Relaxed structures from a DFT study of the reaction HCl* → Cl* + H* on Mo(110) precovered with 10.7 O per nm²

They can include metastable forms and reference structures, such as a clean host or a free molecule. Learned potentials proposed many of the starting structures, and made any amorphous part.

A slab (Mo64O12), relaxed in rev-vdW-DF2 with the first 32 atoms held:
76
Lattice="10.9074 0 0 -3.6358 10.2836 0 0 0 22.5" pbc="T T F"
Mo 0 0 6
Mo 2.727 0 6
Mo 5.454 0 6
Mo 8.181 0 6
Mo -0.909 2.571 6
Mo 1.818 2.571 6
Mo 4.545 2.571 6
Mo 7.272 2.571 6
Mo -1.818 5.142 6
Mo 0.909 5.142 6
Mo 3.636 5.142 6
Mo 6.363 5.142 6
Mo -2.727 7.713 6
Mo 0 7.713 6
Mo 2.727 7.713 6
Mo 5.454 7.713 6
Mo 0.909 1.285 8.226
Mo 3.636 1.285 8.226
Mo 6.363 1.285 8.226
Mo 9.089 1.285 8.226
Mo 0 3.856 8.226
Mo 2.727 3.856 8.226
Mo 5.454 3.856 8.226
Mo 8.181 3.856 8.226
Mo -0.909 6.427 8.226
Mo 1.818 6.427 8.226
Mo 4.545 6.427 8.226
Mo 7.272 6.427 8.226
Mo -1.818 8.998 8.226
Mo 0.909 8.998 8.226
Mo 3.636 8.998 8.226
Mo 6.363 8.998 8.226
Mo 6.364 5.142 10.434
Mo -2.717 7.724 10.415
Mo 0.023 0.019 10.457
Mo 4.54 2.536 10.454
Mo -0.892 2.573 10.475
Mo 1.81 2.572 10.479
Mo 7.288 2.572 10.487
Mo 0.933 5.122 10.47
Mo 3.652 5.107 10.478
Mo 9.083 5.152 10.498
Mo 0.023 7.686 10.464
Mo 2.794 7.662 10.5
Mo 5.507 7.691 10.457
Mo 1.853 10.241 10.487
Mo -0.897 10.269 10.461
Mo 4.592 10.253 10.492
Mo -0.909 6.491 12.582
Mo -1.653 9.017 12.64
Mo 6.423 1.122 12.662
Mo 3.691 1.191 12.72
Mo 0.997 1.291 12.732
Mo 9.097 1.311 12.743
Mo 5.434 3.557 12.705
Mo 2.743 3.748 12.736
Mo -0.027 3.878 12.744
Mo 8.107 3.913 12.652
Mo 4.59 6.128 12.689
Mo 7.291 6.58 12.667
Mo 3.921 8.789 12.743
Mo 1.071 8.944 12.663
Mo 6.616 9.117 12.661
Mo 1.856 6.385 12.762
O 6.6 4.942 13.695
O 5.531 7.679 13.695
O 2.3 0.242 13.914
O 5.046 0.249 13.874
O 7.739 0.255 13.865
O 10.471 0.375 13.917
O 1.285 2.931 13.933
O 9.366 3.009 13.872
O 3.183 5.399 13.924
O 0.322 5.593 13.862
O 2.367 8.024 13.873
O 4.085 2.802 13.951
